Relaxed structures from a DFT study of these cases:
- the reaction O-H* + MoOCl4 → O-MoOCl3* + HCl at a full inhibitor layer of acetic acid (bound by AcOH + OH* → C2H3O2* + H2O; 3.4 per nm²), less one molecule per cell, on amorphous SiO2 with 4.1 OH per nm²
- MoOCl4 adsorbed on a full inhibitor layer of acetic acid (bound by AcOH + OH* → C2H3O2* + H2O; 3.4 per nm²), less one molecule per cell, on amorphous SiO2 with 4.1 OH per nm²
- the reaction O-H* + MoOCl4 → O-MoOCl3* + HCl at a full inhibitor layer of acetic acid (bound by AcOH + OH* → C2H3O2* + H2O; 3.4 per nm²) on amorphous SiO2 with 4.1 OH per nm²
- the reaction [C2H3O2]* + MoOCl4 → Cl* + [C2H3O2]MoOCl3 at a full inhibitor layer of acetic acid (bound by AcOH + OH* → C2H3O2* + H2O; 3.4 per nm²), less one molecule per cell, on amorphous SiO2 with 4.1 OH per nm²
- the reaction [C2H3O2]* + MoOCl4 → Cl* + [C2H3O2]MoOCl3 at a full inhibitor layer of acetic acid (bound by AcOH + OH* → C2H3O2* + H2O; 3.4 per nm²) on amorphous SiO2 with 4.1 OH per nm²
- MoOCl4 adsorbed on a full inhibitor layer of acetic acid (bound by AcOH + OH* → C2H3O2* + H2O; 3.4 per nm²) on amorphous SiO2 with 4.1 OH per nm²

They can include metastable forms and reference structures, such as a clean host or a free molecule. Learned potentials proposed many of the starting structures, and made any amorphous part.

A slab (C10Cl4H22MoO66Si29), relaxed in r2SCAN+rVV10 with the first 34 atoms held:
132
Lattice="12.0481 0 0 -0.1842 12.0409 0 0 0 30" pbc="T T F"
H 6.495 8.504 6
H 1.397 2.37 6.221
H 5.891 4.253 6.189
H 11.44 11.547 6.235
O 0.269 11.591 6.618
O 0.771 2.226 6.933
O 8.161 3.645 7.092
H 10.633 4.226 7.212
Si 6.606 3.958 7.436
Si 6.571 8.685 7.449
Si 0.771 0.764 7.654
O 7.192 10.182 7.744
H 2.94 4.14 7.884
Si 9.444 3.98 8.027
O 5.941 2.668 8.148
O 7.549 7.546 8.092
O 5.076 8.57 8.086
O 2.237 0.405 8.21
O 6.488 5.182 8.481
O 9.145 0.083 8.704
O 11.695 0.874 8.784
O 9.067 5.368 8.81
O 3.884 10.753 8.875
O 9.703 2.679 8.951
Si 7.654 6.183 8.968
Si 7.948 10.878 9.001
Si 3.326 0.06 9.346
Si 10.2 1.178 9.301
Si 4.285 9.267 9.312
O 8.806 9.659 9.647
O 2.968 8.441 9.835
O 6.863 11.426 10.101
O 5.329 9.28 10.562
O 2.308 11.819 10.685
Si 2.998 4.299 9.33
O 3.004 5.893 9.473
O 4.475 1.162 9.661
Si 5.354 2.52 9.66
O 4.364 3.742 9.99
O 1.781 3.598 10.143
O 7.307 6.456 10.524
Si 2.853 7.027 10.583
O 6.53 2.656 10.782
O 10.338 1.108 10.904
Si 9.202 9.467 11.212
O 1.419 6.793 11.311
O 10.697 9.979 11.452
O 11.743 3.287 11.595
O 4.133 7.041 11.592
Si 1.313 3.318 11.673
O 8.995 7.96 11.745
Si 7.114 11.479 11.711
O 9.048 3.177 11.766
Si 10.462 2.367 11.931
Si 4.962 8.413 11.929
Si 7.602 2.466 11.978
Si 7.644 7.088 11.967
Si 2 0.298 12.128
O 7.899 0.882 12.063
O 8.214 10.384 12.091
O 1.983 1.931 12.204
O 0.305 11.835 12.27
O 6.402 7.984 12.523
O 1.788 4.571 12.628
Si 11.456 10.597 12.733
Si 1.231 6.1 12.772
O 5.895 11.239 12.754
O 3.969 9.274 12.864
O 7.909 5.936 13.066
O 0.338 9.369 13.223
O 2.765 11.632 13.232
O 10.725 1.781 13.404
O 11.783 6.044 13.4
O 7.085 2.842 13.478
O 1.962 7.182 13.755
O 10.393 11.194 13.832
H 3.884 2.763 14.036
Si 3.348 10.303 13.953
Si 1.166 8.508 14.313
Si 10.258 0.642 14.422
Si 5.901 11.344 14.392
Si 8.61 5.724 14.497
O 9.283 4.27 14.555
O 9.728 6.881 14.742
O 6.137 0.849 14.812
O 8.714 0.98 14.769
Si 7.368 1.884 14.765
H 2.282 2.73 14.852
Si 11.297 6.559 14.872
O 2.271 9.523 14.887
C 3.348 2.899 14.976
O 7.164 10.443 14.952
O 4.527 10.746 14.953
O 1.005 0.34 15.202
O 4.46 7.239 15.184
O 0.189 3.56 15.265
O 0.031 7.919 15.311
H 9.444 3.876 15.447
C 3.617 4.242 15.51
O 4.781 4.747 15.51
H 3.759 2.17 15.683
H 9.472 9.634 15.692
O 10.963 0.708 15.92
C 0.223 0.441 16.115
O 2.739 4.986 16.067
O 11.558 5.526 16.118
Cl 7.366 6.014 16.093
O 7.281 2.718 16.171
C 0.036 4.276 16.218
C 7.62 10.539 16.234
H 8.341 8.578 16.51
C 8.74 9.595 16.499
Mo 4.199 6.478 16.642
O 9.318 3.179 16.97
O 7.141 11.312 17.026
C 8.18 2.804 17.17
Cl 2.269 7.327 17.425
H 9.193 9.819 17.46
C 0.557 0.234 17.557
C 0.345 3.931 17.637
H 1.621 0.383 17.719
H 1.018 3.079 17.667
Cl 5.376 8.068 17.815
H 0.13 11.238 17.807
H 11.454 3.677 18.133
H 0.788 4.783 18.147
H 12.006 0.877 18.198
Cl 4.899 4.971 18.337
H 7.422 1.331 18.449
C 7.632 2.404 18.489
H 6.684 2.915 18.657
H 8.342 2.625 19.28

A slab (C8ClH19O63Si29), relaxed in r2SCAN+rVV10 with the first 34 atoms held:
120
Lattice="12.0481 0 0 -0.1842 12.0409 0 0 0 30" pbc="T T F"
H 6.495 8.504 6
H 1.397 2.37 6.221
H 5.891 4.253 6.189
H 11.44 11.547 6.235
O 0.269 11.591 6.618
O 0.771 2.226 6.933
O 8.161 3.645 7.092
H 10.633 4.226 7.212
Si 6.606 3.958 7.436
Si 6.571 8.685 7.449
Si 0.771 0.764 7.654
O 7.192 10.182 7.744
H 2.94 4.14 7.884
Si 9.444 3.98 8.027
O 5.941 2.668 8.148
O 7.549 7.546 8.092
O 5.076 8.57 8.086
O 2.237 0.405 8.21
O 6.488 5.182 8.481
O 9.145 0.083 8.704
O 11.695 0.874 8.784
O 9.067 5.368 8.81
O 3.884 10.753 8.875
O 9.703 2.679 8.951
Si 7.654 6.183 8.968
Si 7.948 10.878 9.001
Si 3.326 0.06 9.346
Si 10.2 1.178 9.301
Si 4.285 9.267 9.312
O 8.806 9.659 9.647
O 2.968 8.441 9.835
O 6.863 11.426 10.101
O 5.329 9.28 10.562
O 2.308 11.819 10.685
Si 3 4.297 9.328
O 2.989 5.891 9.475
O 4.472 1.164 9.661
Si 5.351 2.522 9.656
O 4.372 3.75 9.986
O 1.793 3.571 10.132
O 7.309 6.459 10.518
Si 2.842 7.025 10.586
O 6.539 2.651 10.765
O 10.333 1.103 10.909
Si 9.205 9.479 11.213
O 1.409 6.792 11.313
O 10.695 9.994 11.479
O 11.742 3.279 11.568
O 4.135 7.036 11.581
Si 1.316 3.309 11.663
O 9.009 7.97 11.736
Si 7.11 11.486 11.71
O 9.045 3.18 11.768
Si 10.46 2.374 11.921
Si 4.973 8.399 11.924
Si 7.595 2.472 11.971
Si 7.669 7.085 11.955
Si 2.004 0.289 12.135
O 7.895 0.888 12.077
O 8.206 10.386 12.09
O 1.97 1.92 12.213
O 0.313 11.815 12.303
O 6.413 7.957 12.521
O 1.748 4.571 12.609
O 5.885 11.246 12.746
Si 1.219 6.103 12.784
Si 11.426 10.613 12.778
O 4 9.244 12.896
O 8.003 5.926 13.022
O 2.765 11.598 13.226
O 10.733 1.837 13.42
O 11.752 6.072 13.401
O 0.229 9.373 13.363
O 7.06 2.872 13.456
O 1.954 7.223 13.718
O 10.344 11.255 13.837
Si 3.354 10.282 13.963
Si 10.228 0.7 14.43
Si 1.153 8.491 14.359
Si 5.89 11.37 14.381
Si 8.543 5.741 14.525
O 9.159 4.263 14.667
O 6.123 0.873 14.795
O 8.698 1.067 14.791
Si 7.328 1.935 14.756
Si 11.288 6.525 14.9
O 9.706 6.839 14.866
O 2.276 9.509 14.903
O 7.172 10.492 14.945
O 4.534 10.745 14.957
O 0.977 0.294 15.225
O 0.09 7.823 15.405
O 1.549 4.898 15.5
H 9.361 3.936 15.572
H 9.503 9.723 15.698
Cl 7.018 6.106 15.832
O 10.946 0.755 15.926
O 11.465 5.328 16.034
C 0.183 0.376 16.127
O 7.17 2.772 16.157
C 0.588 4.662 16.188
C 7.625 10.582 16.224
H 8.368 8.613 16.425
C 8.748 9.635 16.48
O 7.147 11.344 17.027
O 9.159 3.185 17.103
C 7.992 2.874 17.215
H 11.667 3.043 17.161
H 1.418 3.04 17.272
C 0.518 3.648 17.279
H 9.173 9.82 17.463
C 0.464 0.049 17.558
H 1.352 12.039 17.723
H -0.161 11.113 17.772
H -0.01 0.77 18.222
H 0.424 4.165 18.237
H 7.027 1.524 18.497
C 7.308 2.58 18.503
H 6.387 3.16 18.566
H 7.963 2.796 19.341

A molecule (C2Cl3H3MoO3), relaxed in r2SCAN+rVV10:
12
C2Cl3H3MoO3
C -1.217 -1.319 -1.415
C -0.425 -0.424 -0.546
O 0.78 -0.129 -0.787
O -0.904 0.09 0.52
H -1.259 -2.3 -0.937
H -0.748 -1.419 -2.391
H -2.236 -0.947 -1.504
Mo 0.928 1.122 0.996
O 1.004 2.275 -0.202
Cl 1.85 -0.925 1.653
Cl 2.73 2.032 2.092
Cl -0.503 1.945 2.521

A slab (C8Cl4H20MoO65Si29), relaxed in r2SCAN+rVV10 with the first 34 atoms held:
127
Lattice="12.0481 0 0 -0.1842 12.0409 0 0 0 27.5" pbc="T T F"
H 6.495 8.504 6
H 1.397 2.37 6.221
H 5.891 4.253 6.189
H 11.44 11.547 6.235
O 0.269 11.591 6.618
O 0.771 2.226 6.933
O 8.161 3.645 7.092
H 10.633 4.226 7.212
Si 6.606 3.958 7.436
Si 6.571 8.685 7.449
Si 0.771 0.764 7.654
O 7.192 10.182 7.743
H 2.94 4.14 7.884
Si 9.444 3.98 8.027
O 5.941 2.668 8.148
O 7.549 7.546 8.092
O 5.076 8.57 8.086
O 2.237 0.405 8.21
O 6.488 5.182 8.481
O 9.145 0.083 8.704
O 11.695 0.874 8.784
O 9.067 5.368 8.81
O 3.884 10.753 8.875
O 9.703 2.679 8.951
Si 7.654 6.183 8.968
Si 7.948 10.878 9
Si 3.326 0.06 9.347
Si 10.2 1.178 9.301
Si 4.285 9.267 9.312
O 8.806 9.659 9.647
O 2.968 8.441 9.835
O 6.863 11.426 10.101
O 5.329 9.28 10.562
O 2.308 11.819 10.685
Si 3 4.299 9.327
O 2.996 5.894 9.465
O 4.47 1.166 9.662
Si 5.352 2.523 9.659
O 4.371 3.751 9.985
O 1.793 3.58 10.137
O 7.326 6.454 10.523
Si 2.839 7.023 10.58
O 6.527 2.649 10.78
O 10.338 1.104 10.905
Si 9.2 9.486 11.218
O 1.403 6.776 11.298
O 10.683 10.021 11.494
O 11.736 3.282 11.565
O 4.127 7.031 11.582
Si 1.307 3.313 11.664
O 9.017 7.975 11.742
Si 7.11 11.496 11.707
O 9.037 3.184 11.759
Si 10.452 2.373 11.921
Si 4.971 8.394 11.916
Si 7.595 2.468 11.98
Si 7.677 7.086 11.96
Si 2.009 0.29 12.135
O 7.914 0.889 12.062
O 8.186 10.38 12.092
O 1.966 1.921 12.213
O 0.327 11.812 12.353
O 6.41 7.953 12.5
O 1.741 4.569 12.622
O 5.87 11.301 12.737
Si 1.213 6.106 12.776
Si 11.419 10.61 12.804
O 3.993 9.252 12.874
O 8.002 5.938 13.04
O 2.754 11.613 13.257
O 10.727 1.825 13.406
O 11.749 6.07 13.4
O 0.213 9.354 13.369
O 7.058 2.845 13.474
O 1.954 7.231 13.698
O 10.384 11.265 13.884
Si 3.357 10.273 13.958
Si 1.144 8.48 14.366
Si 5.888 11.38 14.372
Si 10.265 0.715 14.478
O 9.256 4.192 14.531
Si 8.577 5.655 14.512
O 8.701 1.031 14.78
Si 7.358 1.921 14.783
O 7.242 10.53 14.847
O 6.148 0.858 14.873
Si 11.308 6.481 14.92
O 9.714 6.746 14.947
O 2.269 9.509 14.894
O 4.545 10.731 14.939
H 9.623 3.872 15.373
O 0.096 7.79 15.413
O 6.678 7.767 15.382
H 4.524 5.753 15.533
O 1.684 5.059 15.565
O 7.323 5.634 15.593
C 6.422 6.646 15.74
O 11.067 0.836 15.877
H 9.587 10.281 15.921
O 11.543 5.238 15.999
H 8.806 8.725 16.08
C 7.487 10.345 16.138
O 7.233 2.783 16.185
C 0.723 4.687 16.193
C 5.129 6.198 16.329
H 10.638 1.434 16.505
C 8.802 9.749 16.457
H 0.576 2.645 16.657
H 4.594 7.053 16.734
O 9.333 2.934 16.972
O 6.639 10.693 16.953
C 8.13 3.039 17.145
H 5.277 5.428 17.084
C 0.722 3.585 17.197
H 8.979 9.762 17.527
H 1.692 3.538 17.686
H 11.962 3.695 17.916
Cl 5.064 0.722 18.233
H 7.188 4.551 18.249
Cl 4.194 9.619 18.319
C 7.511 3.519 18.409
H 6.632 2.925 18.653
Mo 5.931 10.898 19.117
Cl 8.095 0.088 19.226
H 8.24 3.492 19.213
Cl 7.153 8.945 19.422
O 5.464 11.086 20.693

A slab (C8Cl4H20MoO65Si29), relaxed in r2SCAN+rVV10 with the first 34 atoms held:
127
Lattice="12.0481 0 0 -0.1842 12.0409 0 0 0 27.5" pbc="T T F"
H 6.495 8.504 6
H 1.397 2.37 6.221
H 5.891 4.253 6.189
H 11.44 11.547 6.235
O 0.269 11.591 6.618
O 0.771 2.226 6.933
O 8.161 3.645 7.092
H 10.633 4.226 7.212
Si 6.606 3.958 7.436
Si 6.571 8.685 7.449
Si 0.771 0.764 7.654
O 7.192 10.182 7.743
H 2.94 4.14 7.884
Si 9.444 3.98 8.027
O 5.941 2.668 8.148
O 7.549 7.546 8.092
O 5.076 8.57 8.086
O 2.237 0.405 8.21
O 6.488 5.182 8.481
O 9.145 0.083 8.704
O 11.695 0.874 8.784
O 9.067 5.368 8.81
O 3.884 10.753 8.875
O 9.703 2.679 8.951
Si 7.654 6.183 8.968
Si 7.948 10.878 9
Si 3.326 0.06 9.347
Si 10.2 1.178 9.301
Si 4.285 9.267 9.312
O 8.806 9.659 9.647
O 2.968 8.441 9.835
O 6.863 11.426 10.101
O 5.329 9.28 10.562
O 2.308 11.819 10.685
Si 2.998 4.3 9.333
O 2.975 5.893 9.494
O 4.468 1.168 9.66
Si 5.353 2.523 9.661
O 4.375 3.757 9.983
O 1.797 3.582 10.15
O 7.299 6.474 10.51
Si 2.834 7.033 10.599
O 6.521 2.646 10.792
O 10.337 1.099 10.899
Si 9.215 9.492 11.212
O 1.402 6.817 11.34
O 10.697 10.025 11.48
O 11.736 3.289 11.555
O 4.129 7.043 11.595
O 9.038 3.185 11.726
Si 1.305 3.316 11.676
O 9.026 7.976 11.724
Si 7.111 11.48 11.714
Si 10.452 2.376 11.903
Si 7.687 7.095 11.938
Si 4.979 8.406 11.927
Si 7.608 2.457 11.977
Si 2.007 0.297 12.135
O 7.91 0.876 12.068
O 8.197 10.371 12.092
O 1.976 1.929 12.216
O 0.319 11.837 12.352
O 6.415 7.939 12.528
O 1.739 4.581 12.633
Si 1.189 6.108 12.795
Si 11.432 10.613 12.796
O 5.89 11.243 12.754
O 4.005 9.249 12.9
O 8.037 5.912 12.974
O 2.756 11.617 13.248
O 0.287 9.36 13.285
O 10.7 1.816 13.372
O 11.74 6.053 13.446
O 7.122 2.838 13.483
H 5.809 5.073 13.524
O 1.936 7.175 13.785
O 10.379 11.229 13.882
Si 3.361 10.292 13.969
H 4.312 5.84 14.162
C 5.227 5.304 14.409
Si 1.144 8.501 14.361
Si 5.913 11.353 14.397
Si 10.335 0.706 14.476
Si 8.565 5.702 14.477
O 9.209 4.251 14.648
O 6.182 0.854 14.809
O 8.772 1.02 14.843
Si 7.413 1.89 14.786
H 4.938 4.362 14.888
Si 11.273 6.543 14.939
O 9.68 6.814 14.887
O 2.271 9.52 14.892
O 7.153 10.421 14.953
O 4.533 10.765 14.958
O 0.147 3.486 15.431
C 5.975 6.075 15.438
O 0.02 7.898 15.366
O 7.298 6.003 15.504
H 9.358 3.905 15.567
O 11.294 0.873 15.754
H 11.725 1.747 15.797
H 9.342 9.391 15.815
O 7.25 2.777 16.16
O 11.605 5.515 16.174
O 5.391 6.74 16.277
C 7.576 10.492 16.253
C -0.005 4.253 16.353
H 8.051 8.46 16.559
C 8.562 9.427 16.576
O 7.162 11.333 17.009
O 9.227 3.293 17.069
C 8.093 2.879 17.211
Cl 2.552 7.102 17.379
H 8.985 9.598 17.561
C 0.271 3.96 17.787
H 0.488 2.905 17.922
Cl 4.267 4.453 17.9
H 1.132 4.557 18.097
Cl 5.11 8.935 18.253
H 7.242 1.4 18.424
H 11.469 4.261 18.397
Mo 4.582 6.721 18.434
C 7.492 2.462 18.498
H 6.557 3.004 18.653
Cl 6.79 6.179 18.91
H 8.185 2.639 19.315
O 4.015 6.695 19.986

A slab (C8Cl4H20MoO65Si29), relaxed in r2SCAN+rVV10 with the first 34 atoms held:
127
Lattice="12.0481 0 0 -0.1842 12.0409 0 0 0 27.5" pbc="T T F"
H 6.495 8.504 6
H 1.397 2.37 6.221
H 5.891 4.253 6.189
H 11.44 11.547 6.235
O 0.269 11.591 6.618
O 0.771 2.226 6.933
O 8.161 3.645 7.092
H 10.633 4.226 7.212
Si 6.606 3.958 7.436
Si 6.571 8.685 7.449
Si 0.771 0.764 7.654
O 7.192 10.182 7.743
H 2.94 4.14 7.884
Si 9.444 3.98 8.027
O 5.941 2.668 8.148
O 7.549 7.546 8.092
O 5.076 8.57 8.086
O 2.237 0.405 8.21
O 6.488 5.182 8.481
O 9.145 0.083 8.704
O 11.695 0.874 8.784
O 9.067 5.368 8.81
O 3.884 10.753 8.875
O 9.703 2.679 8.951
Si 7.654 6.183 8.968
Si 7.948 10.878 9
Si 3.326 0.06 9.347
Si 10.2 1.178 9.301
Si 4.285 9.267 9.312
O 8.806 9.659 9.647
O 2.968 8.441 9.835
O 6.863 11.426 10.101
O 5.329 9.28 10.562
O 2.308 11.819 10.685
Si 3.001 4.297 9.327
O 2.995 5.892 9.463
O 4.47 1.165 9.662
Si 5.352 2.522 9.658
O 4.371 3.75 9.986
O 1.793 3.576 10.136
O 7.33 6.449 10.526
Si 2.84 7.021 10.577
O 6.531 2.648 10.776
O 10.343 1.105 10.905
Si 9.194 9.484 11.22
O 1.405 6.775 11.296
O 10.676 10.019 11.501
O 11.74 3.282 11.575
O 4.127 7.03 11.579
Si 1.312 3.311 11.664
O 9.012 7.974 11.748
Si 7.108 11.5 11.706
O 9.042 3.185 11.76
Si 10.456 2.372 11.925
Si 4.97 8.392 11.915
Si 7.599 2.469 11.975
Si 7.674 7.083 11.967
Si 2.008 0.287 12.135
O 7.922 0.89 12.058
O 8.175 10.377 12.092
O 1.966 1.918 12.213
O 0.328 11.805 12.357
O 6.407 7.952 12.501
O 1.757 4.566 12.617
O 5.857 11.324 12.727
Si 1.227 6.103 12.775
Si 11.416 10.607 12.811
O 3.995 9.254 12.873
O 7.994 5.94 13.057
O 2.756 11.614 13.257
O 10.725 1.821 13.411
O 11.768 6.058 13.404
O 0.209 9.348 13.376
O 7.056 2.846 13.466
O 1.965 7.233 13.693
O 10.38 11.261 13.889
Si 3.358 10.274 13.956
Si 1.151 8.477 14.366
Si 5.879 11.395 14.362
Si 10.256 0.709 14.48
O 9.256 4.196 14.531
Si 8.593 5.668 14.521
O 8.691 1.032 14.776
Si 7.352 1.926 14.777
O 7.239 10.545 14.81
O 6.138 0.868 14.879
Si 11.329 6.472 14.923
O 9.739 6.753 14.937
O 2.272 9.511 14.893
O 4.546 10.733 14.938
H 9.634 3.88 15.368
O 0.116 7.78 15.42
O 6.828 7.804 15.366
H 9.229 9.211 15.478
O 1.691 5.052 15.578
O 7.385 5.661 15.66
O 11.041 0.835 15.889
C 6.581 6.736 15.869
O 11.549 5.228 16.004
C 7.519 10.311 16.081
O 7.221 2.801 16.171
C 0.728 4.672 16.196
H 4.85 5.595 16.331
C 8.861 9.748 16.345
H 10.609 1.448 16.501
H 0.556 2.627 16.635
H 9.535 10.584 16.563
C 5.416 6.431 16.746
H 4.786 7.311 16.838
O 6.696 10.622 16.938
O 9.312 2.936 16.982
C 8.108 3.068 17.132
C 0.72 3.558 17.186
H 8.829 9.113 17.227
H 1.692 3.491 17.667
H 5.773 6.133 17.733
H 11.967 3.669 17.912
H 6.437 3.755 18.289
Cl 5.407 0.76 18.381
C 7.497 3.553 18.401
Cl 4.247 9.727 18.427
H 8.036 4.439 18.736
Mo 6.143 10.818 19.139
H 7.637 2.777 19.157
Cl 8.231 11.865 19.181
Cl 7.202 8.748 19.313
O 5.789 10.985 20.747

A slab (C8H20O64Si29), relaxed in r2SCAN+rVV10 with the first 34 atoms held:
121
Lattice="12.0481 0 0 -0.1842 12.0409 0 0 0 27.5" pbc="T T F"
H 6.495 8.504 6
H 1.397 2.37 6.221
H 5.891 4.253 6.189
H 11.44 11.547 6.235
O 0.269 11.591 6.618
O 0.771 2.226 6.933
O 8.161 3.645 7.092
H 10.633 4.226 7.212
Si 6.606 3.958 7.436
Si 6.571 8.685 7.449
Si 0.771 0.764 7.654
O 7.192 10.182 7.743
H 2.94 4.14 7.884
Si 9.444 3.98 8.027
O 5.941 2.668 8.148
O 7.549 7.546 8.092
O 5.076 8.57 8.086
O 2.237 0.405 8.21
O 6.488 5.182 8.481
O 9.145 0.083 8.704
O 11.695 0.874 8.784
O 9.067 5.368 8.81
O 3.884 10.753 8.875
O 9.703 2.679 8.951
Si 7.654 6.183 8.968
Si 7.948 10.878 9
Si 3.326 0.06 9.347
Si 10.2 1.178 9.301
Si 4.285 9.267 9.312
O 8.806 9.659 9.647
O 2.968 8.441 9.835
O 6.863 11.426 10.101
O 5.329 9.28 10.562
O 2.308 11.819 10.685
Si 3.002 4.297 9.327
O 3.01 5.892 9.466
O 4.472 1.164 9.663
Si 5.353 2.522 9.656
O 4.369 3.746 9.989
O 1.791 3.58 10.133
O 7.31 6.464 10.516
Si 2.847 7.022 10.577
O 6.539 2.665 10.76
O 10.339 1.101 10.906
Si 9.199 9.494 11.219
O 1.407 6.775 11.284
O 10.681 10.024 11.501
O 11.743 3.276 11.572
O 4.131 7.039 11.586
Si 1.314 3.309 11.661
O 9.013 7.98 11.738
Si 7.099 11.496 11.713
O 9.049 3.183 11.763
Si 10.458 2.365 11.926
Si 7.677 7.09 11.949
Si 4.974 8.403 11.926
Si 7.597 2.477 11.965
Si 2.006 0.286 12.135
O 7.896 0.896 12.052
O 8.186 10.386 12.094
O 1.972 1.919 12.212
O 0.322 11.816 12.357
O 6.41 7.946 12.522
O 1.755 4.569 12.612
O 5.869 11.284 12.746
Si 1.217 6.104 12.76
Si 11.41 10.618 12.815
O 4.002 9.254 12.892
O 8.002 5.924 13.011
O 2.745 11.606 13.256
O 10.729 1.825 13.416
O 7.047 2.883 13.444
O 11.751 6.064 13.371
O 0.2 9.357 13.381
H 5.429 5.302 13.739
O 1.952 7.231 13.685
O 10.372 11.269 13.893
Si 3.358 10.279 13.973
Si 1.144 8.479 14.362
Si 5.883 11.395 14.39
Si 10.228 0.718 14.482
Si 8.536 5.701 14.513
O 9.159 4.211 14.625
O 8.66 1.051 14.73
C 5.068 5.582 14.731
H 4.095 6.06 14.661
O 6.096 0.903 14.808
Si 7.322 1.944 14.752
Si 11.303 6.48 14.885
O 9.717 6.762 14.895
O 2.264 9.506 14.895
O 7.158 10.502 14.917
O 4.523 10.769 14.96
H 4.99 4.656 15.306
H 9.719 4.023 15.389
C 6.047 6.493 15.39
O 0.103 7.768 15.404
O 1.642 5.023 15.532
O 7.305 5.928 15.553
H 9.385 9.507 15.69
O 5.827 7.587 15.816
O 10.98 0.859 15.905
O 11.499 5.213 15.952
O 7.159 2.835 16.131
C 0.676 4.647 16.148
C 7.601 10.544 16.21
H 8.129 8.527 16.432
H 10.475 1.406 16.526
C 8.627 9.499 16.473
H 0.424 2.611 16.594
O 7.18 11.349 17
O 9.187 2.8 17.109
C 0.656 3.533 17.136
C 7.999 3.048 17.153
H 9.075 9.652 17.45
H 1.642 3.424 17.58
H 11.935 3.68 17.891
H 6.905 4.629 18.021
C 7.306 3.659 18.323
H 6.461 3.034 18.613
H 7.998 3.78 19.15

A slab (C8H20O64Si29), relaxed in r2SCAN+rVV10 with the first 34 atoms held:
121
Lattice="12.0481 0 0 -0.1842 12.0409 0 0 0 27.5" pbc="T T F"
H 6.495 8.504 6
H 1.397 2.37 6.221
H 5.891 4.253 6.189
H 11.44 11.547 6.235
O 0.269 11.591 6.618
O 0.771 2.226 6.933
O 8.161 3.645 7.092
H 10.633 4.226 7.212
Si 6.606 3.958 7.436
Si 6.571 8.685 7.449
Si 0.771 0.764 7.654
O 7.192 10.182 7.743
H 2.94 4.14 7.884
Si 9.444 3.98 8.027
O 5.941 2.668 8.148
O 7.549 7.546 8.092
O 5.076 8.57 8.086
O 2.237 0.405 8.21
O 6.488 5.182 8.481
O 9.145 0.083 8.704
O 11.695 0.874 8.784
O 9.067 5.368 8.81
O 3.884 10.753 8.875
O 9.703 2.679 8.951
Si 7.654 6.183 8.968
Si 7.948 10.878 9
Si 3.326 0.06 9.347
Si 10.2 1.178 9.301
Si 4.285 9.267 9.312
O 8.806 9.659 9.647
O 2.968 8.441 9.835
O 6.863 11.426 10.101
O 5.329 9.28 10.562
O 2.308 11.819 10.685
Si 2.998 4.297 9.327
O 2.994 5.891 9.473
O 4.471 1.164 9.662
Si 5.35 2.523 9.655
O 4.367 3.749 9.986
O 1.789 3.569 10.125
O 7.314 6.46 10.522
Si 2.842 7.025 10.584
O 6.536 2.663 10.761
O 10.337 1.1 10.905
Si 9.203 9.484 11.217
O 1.41 6.787 11.307
O 10.688 10.011 11.492
O 11.74 3.279 11.565
O 4.134 7.039 11.584
Si 1.311 3.311 11.656
O 9.008 7.974 11.742
Si 7.107 11.489 11.712
O 9.046 3.18 11.757
Si 10.459 2.367 11.923
Si 4.971 8.405 11.92
Si 7.598 2.474 11.961
Si 7.67 7.086 11.962
Si 2.006 0.291 12.133
O 7.893 0.892 12.055
O 8.198 10.386 12.093
O 1.969 1.921 12.21
O 0.325 11.812 12.352
O 6.408 7.962 12.522
O 1.76 4.57 12.6
Si 1.226 6.101 12.781
Si 11.42 10.607 12.804
O 5.883 11.26 12.752
O 3.998 9.254 12.89
O 7.973 5.938 13.047
O 2.754 11.617 13.254
O 10.734 1.818 13.406
O 7.05 2.869 13.444
O 11.759 6.067 13.389
O 0.225 9.353 13.359
O 1.968 7.224 13.708
O 10.378 11.254 13.882
Si 3.356 10.286 13.965
H 5.61 4.852 14.063
H 5.141 6.52 14.339
Si 1.153 8.48 14.361
Si 5.894 11.379 14.391
Si 10.254 0.707 14.472
Si 8.557 5.706 14.532
O 9.205 4.229 14.573
O 8.685 1.041 14.735
Si 7.339 1.925 14.743
O 6.113 0.884 14.806
C 5.212 5.538 14.813
Si 11.301 6.498 14.898
O 9.719 6.799 14.879
O 2.269 9.514 14.895
O 7.156 10.481 14.951
O 4.532 10.749 14.957
H 4.225 5.221 15.139
H 9.493 3.883 15.437
O 0.102 7.794 15.403
O 1.596 4.93 15.453
O 7.438 5.944 15.695
H 9.448 9.576 15.711
O 11.045 0.818 15.875
O 11.505 5.276 16.007
C 6.132 5.637 15.986
O 7.216 2.805 16.129
C 0.651 4.652 16.152
C 7.649 10.582 16.223
H 10.662 1.452 16.494
H 8.229 8.558 16.451
C 8.687 9.549 16.492
H 1.109 2.71 16.844
O 9.282 2.927 16.988
O 7.26 11.421 16.995
O 5.812 5.518 17.134
C 8.076 2.879 17.161
C 0.665 3.626 17.236
H 9.131 9.714 17.469
H 11.719 3.439 17.633
H 1.315 3.987 18.035
C 7.397 2.926 18.477
H 6.677 3.746 18.466
H 6.838 1.996 18.608
H 8.122 3.052 19.274
